Relaxed structures from a DFT study of Mg on Si's site at the 30° Shockley partial in Si (Fd-3m)

They can include metastable forms and reference structures, such as a clean host or a free molecule. Learned potentials proposed many of the starting structures, and made any amorphous part.

The defect in the dipole's cell (MgSi575, charge -1, net moment 1 μB), relaxed in r2SCAN:
576
Lattice="20.5541 -18.8822 0.9265 19.5229 18.8822 -0.7957 0 0 15.3992" pbc="T T T"
Si 11.991 9.028 -0.317
Si 27.567 9.823 -0.268
Si 16.502 5.887 -0.151
Si 25.387 6.667 -0.17
Si 25.363 9.017 -0.183
Si 14.232 9.808 -0.205
Si 14.256 12.175 -0.188
Si 16.553 3.531 -0.083
Si 23.232 3.526 -0.063
Si 23.176 5.879 -0.12
Si 18.727 6.666 -0.122
Si 18.707 9.023 -0.141
Si 20.931 9.805 -0.136
Si 20.939 12.162 -0.111
Si 23.159 12.948 -0.136
Si 16.498 12.955 -0.124
Si 16.556 15.316 -0.059
Si 23.194 15.304 -0.073
Si 21.023 2.739 -0.04
Si 18.8 16.106 -0.027
Si 12.381 -0.411 0.139
Si 18.919 -0.397 0.084
Si 14.552 0.389 0.068
Si 21.125 0.385 0.067
Si 12.422 -2.779 0.264
Si 25.746 -2.754 0.266
Si 28.077 -6.674 0.41
Si 10.287 -6.036 0.431
Si 10.284 -3.728 0.432
Si 30.314 -5.851 0.516
Si 30.304 -3.468 0.457
Si 8.047 -6.727 0.551
Si 5.877 -2.772 0.665
Si 32.577 -2.718 0.809
Si 5.957 -0.392 0.84
Si 3.794 0.409 0.927
Si 39.549 -0.407 1.046
Si 37.356 0.401 1.088
Si 32.787 -0.368 1.225
Si 4.065 2.763 1.155
Si 6.333 3.529 1.239
Si 6.376 5.892 1.317
Si 33.106 3.606 1.418
Si 33.127 5.947 1.469
Si 8.625 6.644 1.519
Si 28.685 6.754 1.631
Si 28.677 9.082 1.645
Si 10.875 9.835 1.583
Si 9.188 -0.624 1.711
Si 10.951 2.694 1.68
Si 30.891 2.889 1.656
Si 13.137 5.879 1.681
Si 15.358 9.026 1.733
Si 13.175 3.516 1.763
Si 26.546 3.545 1.805
Si 19.844 5.88 1.813
Si 26.501 5.9 1.752
Si 15.369 6.665 1.758
Si 22.062 6.662 1.804
Si 22.038 9.015 1.787
Si 17.59 9.808 1.78
Si 24.254 9.798 1.751
Si 24.253 12.147 1.772
Si 17.607 12.168 1.802
Si 19.837 12.952 1.822
Si 17.682 2.743 1.866
Si 24.346 2.745 1.87
Si 19.9 3.525 1.874
Si 19.889 15.309 1.888
Si 22.115 16.105 1.875
Si 15.598 -0.399 2.042
Si 22.245 -0.402 2.005
Si 28.803 -0.381 1.989
Si 11.248 0.367 2.035
Si 17.804 0.391 2.007
Si 24.437 0.388 1.984
Si 17.961 -16.114 2.081
Si 20.188 -15.32 2.067
Si 20.237 -12.963 2.143
Si 20.173 -3.538 2.118
Si 15.725 -2.752 2.129
Si 22.388 -2.756 2.128
Si 15.816 -12.159 2.195
Si 22.467 -12.18 2.163
Si 15.818 -9.809 2.224
Si 22.483 -9.821 2.195
Si 18.033 -9.027 2.189
Si 24.715 -9.043 2.245
Si 18.011 -6.674 2.179
Si 24.704 -6.681 2.227
Si 13.569 -5.903 2.24
Si 20.227 -5.892 2.172
Si 13.527 -3.55 2.191
Si 26.894 -3.53 2.231
Si 11.385 -9.061 2.346
Si 26.935 -5.894 2.308
Si 9.169 -2.884 2.324
Si 29.119 -2.709 2.318
Si 30.868 0.622 2.251
Si 29.199 -9.857 2.406
Si 11.374 -6.724 2.369
Si 31.446 -6.667 2.469
Si 6.941 -5.955 2.495
Si 6.96 -3.617 2.54
Si 33.695 -5.906 2.651
Si 33.736 -3.539 2.714
Si 7.26 0.366 2.69
Si 36.008 -2.773 2.799
Si 2.726 -0.408 2.843
Si 0.538 0.399 2.885
Si 36.286 -0.416 3.003
Si 34.117 0.387 3.064
Si 7.479 2.705 3.147
Si 34.195 2.766 3.289
Si 32.024 6.716 3.417
Si 9.749 3.432 3.536
Si 9.753 5.822 3.478
Si 29.782 6.032 3.549
Si 11.993 9.026 3.535
Si 29.792 3.721 3.558
Si 11.989 6.646 3.58
Si 14.232 9.81 3.644
Si 27.573 9.831 3.593
Si 14.32 2.737 3.73
Si 27.653 2.77 3.734
Si 16.497 5.882 3.701
Si 23.179 5.884 3.732
Si 18.723 6.664 3.73
Si 25.389 6.676 3.682
Si 18.707 9.022 3.709
Si 25.365 9.027 3.669
Si 20.931 9.806 3.715
Si 14.254 12.178 3.661
Si 20.944 12.163 3.737
Si 23.167 12.95 3.713
Si 16.496 12.952 3.729
Si 21.025 2.742 3.812
Si 16.546 3.525 3.771
Si 23.233 3.53 3.79
Si 16.549 15.312 3.797
Si 23.216 15.308 3.773
Si 18.791 16.105 3.825
Si 18.944 -0.396 3.931
Si 25.521 -0.398 3.94
Si 21.142 0.389 3.921
Si 27.697 0.401 3.892
Si 21.278 -16.115 3.983
Si 16.88 -15.314 4.03
Si 23.519 -15.321 4.013
Si 19.053 -2.75 4.033
Si 12.227 -0.427 4.046
Si 14.44 0.387 3.95
Si 16.913 -12.958 4.101
Si 23.575 -12.962 4.09
Si 19.134 -12.173 4.077
Si 19.142 -9.816 4.11
Si 21.366 -9.034 4.117
Si 21.347 -6.677 4.105
Si 16.899 -5.892 4.105
Si 23.573 -5.898 4.136
Si 16.846 -3.54 4.054
Si 23.522 -3.542 4.075
Si 12.415 -2.773 4.122
Si 25.742 -2.747 4.12
Si 25.817 -12.188 4.159
Si 12.505 -9.834 4.24
Si 25.842 -9.821 4.184
Si 14.71 -9.029 4.16
Si 14.69 -6.68 4.153
Si 28.083 -9.041 4.302
Si 28.09 -6.661 4.257
Si 10.242 -5.911 4.29
Si 10.224 -3.551 4.297
Si 30.341 -3.452 4.298
Si 8.039 -6.71 4.41
Si 30.329 -5.841 4.355
Si 5.918 -2.791 4.507
Si 32.631 -2.736 4.64
Si 6.137 -0.429 4.627
Si 3.932 0.392 4.73
Si 30.935 0.616 4.718
Si 39.513 -0.409 4.925
Si 32.998 -0.401 4.967
Si 37.328 0.397 4.973
Si 4.084 2.756 4.994
Si 6.347 3.52 5.072
Si 33.135 3.611 5.242
Si 6.386 5.888 5.158
Si 33.137 5.95 5.317
Si 30.933 2.869 5.386
Si 8.631 6.645 5.363
Si 10.875 9.842 5.431
Si 10.923 2.68 5.545
Si 13.127 5.868 5.536
Si 28.693 6.733 5.509
Si 28.682 9.068 5.504
Si 13.16 3.501 5.618
Si 26.499 5.899 5.604
Si 15.362 6.659 5.609
Si 15.356 9.021 5.581
Si 22.036 9.016 5.638
Si 17.589 9.804 5.63
Si 24.251 9.797 5.605
Si 24.247 12.146 5.629
Si 28.998 -0.348 5.739
Si 17.686 2.745 5.715
Si 24.347 2.745 5.724
Si 19.902 3.528 5.725
Si 26.546 3.545 5.66
Si 19.845 5.882 5.663
Si 22.062 6.663 5.656
Si 17.61 12.164 5.652
Si 19.84 12.951 5.669
Si 19.895 15.309 5.732
Si 22.124 16.107 5.716
Si 17.822 0.393 5.835
Si 17.959 -16.116 5.937
Si 20.185 -15.317 5.922
Si 15.628 -0.4 5.851
Si 22.245 -0.401 5.869
Si 24.441 0.39 5.857
Si 20.236 -12.959 5.995
Si 15.824 -12.154 6.041
Si 22.465 -12.172 6.015
Si 22.486 -9.813 6.045
Si 18.036 -9.025 6.04
Si 18.012 -6.672 6.033
Si 20.228 -5.891 6.024
Si 13.532 -3.555 6.04
Si 20.174 -3.536 5.97
Si 15.729 -2.754 5.971
Si 22.39 -2.754 5.981
Si 11.09 0.349 5.986
Si 15.82 -9.806 6.075
Si 24.72 -9.032 6.096
Si 24.715 -6.669 6.075
Si 13.573 -5.907 6.083
Si 26.92 -3.508 6.076
Si 11.385 -9.066 6.171
Si 11.376 -6.73 6.169
Si 26.95 -5.877 6.153
Si 29.158 -2.686 6.151
Si 29.202 -9.854 6.253
Si 31.445 -6.657 6.32
Si 9.142 -2.872 6.303
Si 6.931 -5.949 6.356
Si 6.94 -3.615 6.423
Si 33.696 -5.906 6.505
Si 33.741 -3.542 6.576
Si 2.791 -0.406 6.64
Si 7.092 0.394 6.645
Si 36.004 -2.769 6.657
Si 0.603 0.399 6.694
Si 36.21 -0.405 6.88
Si 34.02 0.416 6.941
Si 9.142 -0.62 6.959
Si 7.448 2.724 7.017
Si 34.17 2.779 7.145
Si 9.745 5.829 7.331
Si 32.028 6.717 7.266
Si 9.732 3.441 7.392
Si 29.856 3.566 7.39
Si 29.824 5.92 7.384
Si 11.984 6.65 7.43
Si 11.991 9.03 7.384
Si 27.565 9.83 7.436
Si 25.388 6.665 7.537
Si 25.363 9.016 7.519
Si 14.233 9.806 7.493
Si 14.259 12.172 7.508
Si 14.332 2.737 7.577
Si 27.671 2.765 7.578
Si 16.552 3.532 7.619
Si 23.236 3.527 7.645
Si 16.5 5.889 7.551
Si 23.177 5.88 7.583
Si 18.726 6.668 7.581
Si 18.706 9.025 7.561
Si 20.93 9.807 7.567
Si 20.937 12.164 7.591
Si 23.156 12.95 7.567
Si 16.5 12.953 7.577
Si 16.559 15.312 7.647
Si 23.191 15.306 7.629
Si 27.857 0.418 7.688
Si 21.026 2.74 7.663
Si 18.803 16.107 7.671
Si 21.291 -16.115 7.827
Si 12.378 -0.41 7.841
Si 18.917 -0.397 7.789
Si 25.64 -0.39 7.753
Si 14.549 0.39 7.771
Si 21.124 0.385 7.777
Si 16.868 -15.316 7.882
Si 23.53 -15.322 7.854
Si 23.582 -12.963 7.934
Si 19.132 -12.172 7.929
Si 16.84 -3.536 7.905
Si 23.536 -3.533 7.921
Si 19.048 -2.75 7.883
Si 16.91 -12.958 7.953
Si 25.824 -12.193 8.003
Si 19.145 -9.815 7.96
Si 25.845 -9.823 8.03
Si 14.705 -9.032 8.01
Si 21.369 -9.031 7.967
Si 14.681 -6.682 8.006
Si 21.355 -6.673 7.954
Si 16.891 -5.89 7.956
Si 23.581 -5.891 7.984
Si 12.421 -2.778 7.964
Si 25.762 -2.742 7.965
Si 12.492 -9.819 8.09
Si 28.084 -9.04 8.15
Si 28.09 -6.658 8.107
Si 10.286 -6.034 8.132
Si 10.282 -3.726 8.133
Si 30.325 -5.832 8.208
Si 30.333 -3.44 8.155
Si 8.044 -6.722 8.253
Si 5.875 -2.769 8.368
Si 32.617 -2.735 8.496
Si 5.952 -0.389 8.544
Si 3.788 0.41 8.631
Si 39.582 -0.409 8.739
Si 32.913 -0.397 8.842
Si 37.403 0.4 8.772
Si 4.063 2.764 8.855
Si 6.332 3.529 8.938
Si 6.376 5.893 9.016
Si 33.119 3.603 9.114
Si 33.135 5.943 9.169
Si 8.625 6.647 9.217
Si 30.918 2.859 9.343
Si 28.703 6.724 9.314
Si 28.685 9.06 9.33
Si 10.872 9.843 9.281
Si 9.185 -0.623 9.414
Si 10.95 2.694 9.38
Si 13.136 5.88 9.382
Si 26.514 5.886 9.45
Si 15.356 9.03 9.435
Si 13.174 3.517 9.463
Si 26.573 3.529 9.522
Si 19.845 5.88 9.514
Si 15.367 6.668 9.46
Si 22.063 6.662 9.507
Si 22.038 9.015 9.488
Si 17.588 9.811 9.482
Si 24.254 9.798 9.452
Si 24.253 12.147 9.473
Si 17.603 12.171 9.508
Si 19.834 12.954 9.525
Si 17.683 2.744 9.566
Si 24.368 2.74 9.569
Si 19.901 3.525 9.575
Si 19.884 15.312 9.593
Si 22.111 16.107 9.578
Si 15.598 -0.399 9.743
Si 22.285 -0.399 9.692
Si 28.9 -0.358 9.689
Si 11.245 0.368 9.736
Si 17.803 0.391 9.709
Si 24.496 0.386 9.67
Si 31.012 0.578 9.735
Si 17.966 -16.113 9.781
Si 20.19 -15.317 9.767
Si 20.241 -12.96 9.842
Si 20.18 -3.534 9.815
Si 15.725 -2.753 9.828
Si 22.398 -2.753 9.825
Si 15.821 -12.157 9.894
Si 22.47 -12.177 9.862
Si 15.821 -9.808 9.923
Si 22.487 -9.817 9.894
Si 18.036 -9.025 9.888
Si 24.719 -9.038 9.944
Si 18.014 -6.672 9.877
Si 24.711 -6.676 9.925
Si 13.569 -5.904 9.939
Si 20.231 -5.889 9.87
Si 13.527 -3.551 9.89
Si 26.912 -3.52 9.929
Si 11.386 -9.064 10.045
Si 26.943 -5.886 10.005
Si 9.168 -2.883 10.024
Si 29.138 -2.694 10.017
Si 29.199 -9.854 10.103
Si 11.374 -6.727 10.067
Si 31.443 -6.656 10.17
Si 6.94 -5.954 10.198
Si 6.959 -3.616 10.242
Si 33.698 -5.914 10.349
Si 33.745 -3.552 10.414
Si 7.256 0.367 10.392
Si 36.012 -2.763 10.501
Si 2.719 -0.406 10.551
Si 0.529 0.399 10.598
Si 36.335 -0.408 10.682
Si 34.173 0.393 10.704
Si 7.477 2.707 10.847
Si 34.182 2.767 11.001
Si 32.027 6.711 11.117
Si 9.748 3.433 11.235
Si 9.752 5.824 11.177
Si 29.792 5.996 11.232
Si 11.99 9.031 11.234
Si 29.835 3.685 11.283
Si 11.987 6.649 11.279
Si 14.229 9.815 11.348
Si 27.581 9.813 11.284
Si 14.319 2.736 11.429
Si 16.496 5.883 11.401
Si 23.187 5.879 11.428
Si 18.722 6.665 11.43
Si 25.399 6.67 11.379
Si 18.706 9.023 11.409
Si 25.369 9.021 11.365
Si 20.931 9.807 11.415
Si 14.247 12.184 11.369
Si 20.943 12.164 11.438
Si 16.489 12.959 11.434
Si 23.166 12.95 11.413
Si 21.034 2.741 11.508
Si 27.69 2.747 11.45
Si 16.546 3.526 11.47
Si 23.244 3.524 11.487
Si 16.539 15.321 11.505
Si 23.214 15.308 11.473
Si 18.782 16.108 11.53
Si 18.958 -0.395 11.624
Si 25.584 -0.397 11.63
Si 14.44 0.386 11.65
Si 21.163 0.387 11.608
Si 27.783 0.377 11.645
Si 21.274 -16.115 11.685
Si 16.869 -15.315 11.731
Si 23.516 -15.322 11.714
Si 19.057 -2.749 11.73
Si 12.227 -0.428 11.745
Si 16.916 -12.956 11.801
Si 23.573 -12.964 11.79
Si 19.135 -12.172 11.776
Si 19.144 -9.814 11.809
Si 21.367 -9.034 11.815
Si 21.349 -6.676 11.803
Si 16.902 -5.891 11.803
Si 23.575 -5.899 11.834
Si 16.849 -3.538 11.752
Si 23.531 -3.54 11.771
Si 12.415 -2.774 11.821
Si 25.754 -2.752 11.821
Si 25.815 -12.19 11.858
Si 12.507 -9.839 11.937
Si 25.84 -9.824 11.883
Si 14.711 -9.028 11.858
Si 14.691 -6.679 11.851
Si 28.08 -9.043 12
Si 28.083 -6.665 11.96
Si 10.243 -5.915 11.989
Si 10.225 -3.554 11.996
Si 30.315 -3.443 12.019
Si 8.044 -6.724 12.104
Si 30.32 -5.835 12.059
Si 5.917 -2.791 12.209
Si 32.623 -2.765 12.336
Si 6.133 -0.429 12.33
Si 3.926 0.392 12.436
Mg 30.893 0.55 12.413
Si 33.226 -0.517 12.604
Si 39.489 -0.405 12.642
Si 37.295 0.397 12.694
Si 4.082 2.755 12.695
Si 6.345 3.519 12.773
Si 33.111 3.648 12.947
Si 6.383 5.887 12.858
Si 33.162 5.971 13.014
Si 8.629 6.644 13.063
Si 10.871 9.841 13.131
Si 10.923 2.68 13.244
Si 30.93 2.939 13.175
Si 13.127 5.869 13.234
Si 28.705 6.714 13.2
Si 28.688 9.051 13.199
Si 13.159 3.501 13.317
Si 26.506 5.893 13.301
Si 15.362 6.66 13.309
Si 15.355 9.023 13.282
Si 22.038 9.014 13.335
Si 17.588 9.806 13.329
Si 24.254 9.795 13.3
Si 24.249 12.144 13.326
Si 17.688 2.744 13.411
Si 24.355 2.741 13.422
Si 19.904 3.526 13.42
Si 26.554 3.54 13.355
Si 19.848 5.88 13.36
Si 22.065 6.661 13.35
Si 17.608 12.166 13.351
Si 19.839 12.952 13.37
Si 19.892 15.31 13.433
Si 22.121 16.107 13.416
Si 15.633 -0.4 13.547
Si 17.829 0.392 13.528
Si 24.461 0.386 13.542
Si 17.947 -16.116 13.638
Si 20.176 -15.322 13.623
Si 22.26 -0.4 13.559
Si 28.918 -0.433 13.615
Si 20.229 -12.966 13.696
Si 22.457 -12.183 13.715
Si 15.837 -12.131 13.739
Si 22.475 -9.827 13.745
Si 18.044 -9.014 13.739
Si 18.018 -6.664 13.731
Si 20.233 -5.886 13.722
Si 13.533 -3.556 13.738
Si 20.179 -3.533 13.668
Si 15.73 -2.754 13.669
Si 22.395 -2.753 13.677
Si 11.092 0.349 13.685
Si 15.832 -9.789 13.774
Si 24.705 -9.055 13.796
Si 24.692 -6.699 13.775
Si 13.574 -5.909 13.781
Si 26.885 -3.57 13.782
Si 11.387 -9.071 13.868
Si 11.378 -6.734 13.868
Si 26.917 -5.921 13.857
Si 29.088 -2.746 13.88
Si 29.198 -9.856 13.953
Si 31.436 -6.659 14.022
Si 9.144 -2.874 14.001
Si 6.935 -5.958 14.051
Si 6.943 -3.621 14.12
Si 33.683 -5.902 14.216
Si 33.723 -3.532 14.293
Si 2.78 -0.406 14.346
Si 7.096 0.394 14.344
Si 35.982 -2.759 14.364
Si 0.587 0.398 14.404
Si 36.127 -0.391 14.601
Si 9.145 -0.622 14.656
Si 33.903 0.436 14.676
Si 7.449 2.724 14.717
Si 34.147 2.796 14.838
Si 9.745 5.829 15.031
Si 32.024 6.718 14.962
Si 9.733 3.441 15.091
Si 29.828 3.614 15.113
Si 29.808 5.949 15.12
Si 11.984 6.649 15.129
Si 14.333 2.736 15.275
Si 27.659 2.762 15.282
Si 27.756 0.406 15.422
Si 21.286 -16.116 15.527
Si 25.573 -0.399 15.489
Si 16.855 -15.318 15.585
Si 23.527 -15.326 15.554
Si 23.577 -12.967 15.634
Si 19.127 -12.175 15.63
Si 16.841 -3.535 15.605
Si 23.524 -3.542 15.624
Si 19.049 -2.75 15.581
Si 16.905 -12.958 15.651
Si 25.82 -12.198 15.704
Si 19.141 -9.817 15.66
Si 25.839 -9.831 15.731
Si 14.706 -9.029 15.71
Si 21.365 -9.036 15.668
Si 14.681 -6.68 15.706
Si 21.348 -6.678 15.655
Si 16.892 -5.889 15.655
Si 23.573 -5.9 15.685
Si 12.492 -9.819 15.791
Si 28.078 -9.05 15.852
